Relaxed structures from a DFT study of Pd3Si (Pnma)

They can include metastable forms and reference structures, such as a clean host or a free molecule. Learned potentials proposed many of the starting structures, and made any amorphous part.

A crystal (Pd3Si), relaxed in rev-vdW-DF2:
{"group": "Pnma", "cell": {"a": 5.78, "b": 7.6, "c": 5.32}, "sites": [["Pd", "4c", 0.0048, 0.25, 0.9045], ["Pd", "8d", 0.1809, 0.0508, 0.3205], ["Si", "4c", 0.1021, 0.75, 0.5285]]}
